Relaxed structures: R-3 CaSnO3(01-12) on Pnma SrSnO3(010)

1 cell of CaSnO3(01-12) on 1 of SrSnO3(010), with [2-1-10] along [001]; the film is strained by +3.9% and −4.6% in the plane and +0.1% along its normal. The learned potential PET-MAD placed the film on the substrate, for up to three pairs of terminations. DFT then relaxed up to 6 Å on each side of the interface, with the rest of the substrate held and the rest of the film rigid, and the same atoms of each slab alone.

The interface (10 Ca, 60 O, 20 Sn and 10 Sr atoms), relaxed in r2SCAN+rVV10:
100
Lattice="5.7181 0 0 0 5.7189 0 0 0 51.84" pbc="T T F"
O 0.296 0.087 6.574
O 2.564 2.946 6.575
Sr 0.093 2.667 6.749
Sr 2.773 5.524 6.75
O 4.036 1.17 8.374
O 4.541 4.031 8.37
Sn 2.87 2.846 8.588
Sn 5.71 5.705 8.586
O 1.186 1.665 8.867
O 1.673 4.523 8.865
Sr 2.837 0.162 10.645
O 3.232 2.777 10.617
Sr 0.023 3.024 10.644
O 5.347 5.635 10.616
O 1.242 1.615 12.356
O 1.617 4.475 12.356
Sn 0 0 12.638
Sn 2.859 2.859 12.638
O 4.101 1.244 12.92
O 4.476 4.103 12.92
O 0.38 0.071 14.659
Sr 5.689 2.712 14.659
O 2.479 2.93 14.659
Sr 2.888 5.571 14.659
O 4.101 1.244 16.397
O 4.476 4.103 16.397
Sn 0 0 16.679
Sn 2.859 2.859 16.679
O 1.242 1.615 16.961
O 1.617 4.475 16.961
Sr 2.83 0.148 18.699
O 3.24 2.789 18.699
Sr 0.029 3.007 18.699
O 5.338 5.648 18.699
O 1.261 1.6 20.397
O 1.605 4.462 20.435
Sn 0.009 0.006 20.712
Sn 2.855 2.854 20.718
O 4.125 1.264 20.979
O 4.464 4.123 21
O 0.443 0.156 22.734
Sr 5.673 2.697 22.701
O 2.423 2.895 22.739
Sr 2.908 5.555 22.691
O 4.101 1.277 24.321
O 4.455 4.165 24.272
Sn 2.919 2.87 24.739
Sn 5.709 5.676 24.713
O 1.768 4.634 24.954
O 1.123 1.817 25.234
O 5.163 0.21 26.658
O 3.824 2.955 26.688
Ca 2.901 5.331 26.815
Sn 0.1 2.131 27.062
O 1.241 3.671 27.739
O 1.712 1.096 28.039
Sn 2.906 2.637 28.612
Ca 0.031 5.249 28.799
O 4.79 1.832 28.886
O 3.573 4.554 29.117
O 2.253 2.714 30.554
O 1.073 5.499 30.809
Ca 0.106 1.974 30.936
Sn 2.932 4.625 31.082
O 4.146 0.417 31.745
O 4.592 3.557 31.954
Sn 0.084 5.068 32.625
Ca 2.919 1.997 32.772
O 1.944 4.191 32.916
O 0.762 1.259 33.184
O 5.115 5.124 34.564
O 3.935 2.193 34.832
Ca 2.959 4.384 34.976
Sn 0.076 1.314 35.123
O 1.287 2.826 35.792
O 1.733 0.247 36.001
Sn 2.943 1.758 36.671
Ca 0.059 4.407 36.819
O 4.803 0.881 36.962
O 3.621 3.668 37.23
O 2.256 1.815 38.61
O 1.076 4.602 38.878
Ca 0.1 1.075 39.022
Sn 2.935 3.723 39.169
O 4.146 5.235 39.838
O 4.592 2.656 40.047
Sn 0.081 4.159 40.726
Ca 2.891 1.101 40.814
O 1.952 3.301 41.009
O 0.764 0.347 41.297
O 5.131 4.19 42.665
O 3.905 1.265 42.794
Ca 2.924 3.535 43.102
Sn 0.036 0.408 43.225
O 1.197 1.953 43.903
O 1.683 5.105 44.221
Sn 2.966 0.918 44.601
Ca 5.623 3.527 44.993
O 4.683 5.609 44.969
O 3.562 2.664 45.258

The strained slab of R-3 CaSnO3(01-12) alone (10 Ca, 30 O and 10 Sn atoms), relaxed in r2SCAN+rVV10:
50
Lattice="5.7181 0 0 0 5.7189 0 0 0 32" pbc="T T F"
O 5.175 0.417 6.645
O 4.067 3.188 6.928
Ca 3.117 5.268 6.917
Sn 0.057 2.156 7.303
O 1.336 3.689 7.671
O 1.827 1.126 7.99
Sn 2.986 2.673 8.665
Ca 0.099 5.254 8.798
O 4.842 1.822 9.104
O 3.607 4.611 9.23
O 2.257 2.735 10.589
O 1.072 5.493 10.885
Ca 0.135 1.974 11.089
Sn 2.942 4.635 11.171
O 4.149 0.42 11.846
O 4.595 3.56 12.055
Sn 0.086 5.071 12.725
Ca 2.921 2.001 12.873
O 1.946 4.194 13.016
O 0.765 1.262 13.284
O 5.118 5.127 14.664
O 3.938 2.196 14.932
Ca 2.962 4.388 15.076
Sn 0.079 1.317 15.223
O 1.29 2.829 15.892
O 1.736 0.251 16.101
Sn 2.946 1.761 16.772
Ca 0.062 4.41 16.919
O 4.805 0.884 17.063
O 3.624 3.671 17.331
O 2.259 1.818 18.71
O 1.079 4.606 18.979
Ca 0.103 1.078 19.122
Sn 2.938 3.727 19.27
O 4.149 5.238 19.939
O 4.595 2.66 20.148
Sn 0.084 4.162 20.827
Ca 2.893 1.105 20.914
O 1.955 3.304 21.109
O 0.767 0.35 21.397
O 5.134 4.193 22.765
O 3.908 1.268 22.894
Ca 2.926 3.539 23.203
Sn 0.038 0.412 23.326
O 1.2 1.956 24.004
O 1.686 5.109 24.321
Sn 2.969 0.921 24.702
Ca 5.626 3.53 25.094
O 4.686 5.612 25.069
O 3.564 2.667 25.359

The interface (10 Ca, 60 O, 20 Sn and 10 Sr atoms), relaxed in r2SCAN+rVV10:
100
Lattice="5.7181 0 0 0 5.7189 0 0 0 51.84" pbc="T T F"
O 1.209 1.628 6.504
O 1.644 4.476 6.518
Sn 2.815 2.835 6.763
Sn 0.05 5.699 6.77
O 4.165 1.298 6.961
O 4.42 4.159 6.961
Sr 5.684 2.725 8.689
Sr 2.896 5.584 8.687
O 0.364 0.062 8.762
O 2.497 2.914 8.759
O 4.093 1.234 10.48
O 4.482 4.096 10.477
Sn 2.861 2.86 10.774
Sn 5.717 5.718 10.773
O 1.242 1.615 11.049
O 1.617 4.475 11.049
Sr 2.83 0.148 12.787
O 3.24 2.789 12.787
Sr 0.029 3.007 12.787
O 5.338 5.648 12.787
O 1.242 1.615 14.525
O 1.617 4.475 14.525
Sn 0 0 14.807
Sn 2.859 2.859 14.807
O 4.101 1.244 15.089
O 4.476 4.103 15.089
O 0.38 0.071 16.827
Sr 5.689 2.712 16.827
O 2.479 2.93 16.827
Sr 2.888 5.571 16.827
O 4.101 1.244 18.566
O 4.476 4.103 18.566
Sn 0 0 18.848
Sn 2.859 2.859 18.848
O 1.242 1.615 19.13
O 1.617 4.475 19.13
Sr 2.836 0.152 20.847
O 3.245 2.783 20.868
Sr 0.03 3.01 20.855
O 5.332 5.644 20.862
O 1.264 1.58 22.575
O 1.608 4.476 22.562
Sn 2.859 2.861 22.878
Sn 0.015 5.709 22.889
O 4.488 4.114 23.144
O 4.132 1.248 23.156
Sr 0.011 2.665 24.783
O 2.47 2.978 24.839
Sr 2.883 5.563 24.787
O 0.398 0.102 24.996
O 4.926 3.759 26.706
O 3.86 0.803 26.824
Ca 2.881 2.886 27.005
Sn 5.668 5.571 27.08
O 1.15 1.404 27.674
O 1.662 4.57 27.873
Sn 2.846 0.328 28.65
Ca 5.634 2.973 28.8
O 4.721 5.261 28.997
O 3.469 2.252 29.229
O 2.113 0.381 30.569
O 0.93 3.167 30.86
Ca 5.688 5.372 31.024
Sn 2.788 2.294 31.152
O 3.997 3.805 31.814
O 4.443 1.227 32.023
Sn 5.653 2.738 32.693
Ca 2.77 5.386 32.841
O 1.795 1.86 32.984
O 0.613 4.648 33.252
O 4.966 2.794 34.632
O 3.786 5.582 34.901
Ca 2.811 2.054 35.044
Sn 5.645 4.703 35.192
O 1.138 0.496 35.86
O 1.584 3.636 36.069
Sn 2.794 5.147 36.74
Ca 5.629 2.077 36.887
O 4.654 4.27 37.031
O 3.472 1.338 37.299
O 2.107 5.204 38.678
O 0.927 2.272 38.947
Ca 5.67 4.464 39.09
Sn 2.786 1.393 39.238
O 3.997 2.905 39.907
O 4.443 0.327 40.116
Sn 5.65 1.829 40.795
Ca 2.742 4.49 40.882
O 1.803 0.971 41.078
O 0.616 3.736 41.365
O 4.982 1.86 42.733
O 3.756 4.654 42.862
Ca 2.775 1.206 43.171
Sn 5.605 3.797 43.294
O 1.048 5.342 43.972
O 1.534 2.775 44.289
Sn 2.817 4.307 44.67
O 4.534 3.279 45.037
Ca 5.474 1.197 45.062
O 3.413 0.334 45.327
